Relaxed structures from a DFT study of the reaction CH3OH* → CH3* + OH* on Rh(111) precovered with 6.0 CO per nm²

They can include metastable forms and reference structures, such as a clean host or a free molecule. Learned potentials proposed many of the starting structures, and made any amorphous part.

A slab (C6O6Rh64), relaxed in rev-vdW-DF2 with the first 32 atoms held:
76
Lattice="10.7803 0 0 -5.3901 9.336 0 0 0 25" pbc="T T F"
Rh 0 1.556 6
Rh 2.695 1.556 6
Rh 5.39 1.556 6
Rh 8.085 1.556 6
Rh -1.347 3.89 6
Rh 1.347 3.89 6
Rh 4.043 3.89 6
Rh 6.738 3.89 6
Rh -2.695 6.224 6
Rh 0 6.224 6
Rh 2.695 6.224 6
Rh 5.39 6.224 6
Rh -4.043 8.558 6
Rh -1.348 8.558 6
Rh 1.348 8.558 6
Rh 4.043 8.558 6
Rh 1.347 0.778 8.2
Rh 4.043 0.778 8.2
Rh 6.738 0.778 8.2
Rh 9.433 0.778 8.2
Rh 0 3.112 8.2
Rh 2.695 3.112 8.2
Rh 5.39 3.112 8.2
Rh 8.085 3.112 8.2
Rh -1.347 5.446 8.2
Rh 1.347 5.446 8.2
Rh 4.043 5.446 8.2
Rh 6.738 5.446 8.2
Rh -2.695 7.78 8.2
Rh 0 7.78 8.2
Rh 2.695 7.78 8.2
Rh 5.39 7.78 8.2
Rh -2.693 4.667 10.346
Rh 2.686 0.005 10.368
Rh 8.081 -0.001 10.368
Rh 10.774 0.003 10.372
Rh 1.345 2.333 10.367
Rh 4.029 2.337 10.353
Rh 6.73 2.329 10.353
Rh 9.431 2.331 10.371
Rh 0.001 4.671 10.369
Rh 2.691 4.67 10.376
Rh 5.376 4.674 10.357
Rh -4.05 7.017 10.369
Rh -1.351 7.011 10.361
Rh 1.345 7.004 10.364
Rh 4.037 7.008 10.367
Rh 0.005 9.332 10.363
Rh -1.415 3.936 12.522
Rh 4.094 3.864 12.518
Rh 6.731 3.903 12.514
Rh 2.676 1.597 12.582
Rh 5.371 1.585 12.584
Rh 8.089 1.59 12.59
Rh -2.691 6.216 12.592
Rh 0.003 6.194 12.589
Rh 5.378 6.207 12.588
Rh -4.017 8.55 12.585
Rh -1.362 8.564 12.65
Rh 1.307 8.581 12.585
Rh -0.017 1.562 12.659
Rh 1.339 3.903 12.669
Rh 2.686 6.228 12.662
Rh 4.035 8.572 12.651
C 5.411 0.022 14.008
C 4.064 6.987 14.041
C -2.734 7.755 14.032
C 9.387 0.801 14.067
C 1.364 2.336 14.052
C 1.32 5.471 14.078
O 5.477 0.089 15.185
O 9.279 0.857 15.239
O 1.461 2.261 15.225
O 1.212 5.54 15.249
O 4.174 6.942 15.215
O -2.812 7.712 15.209
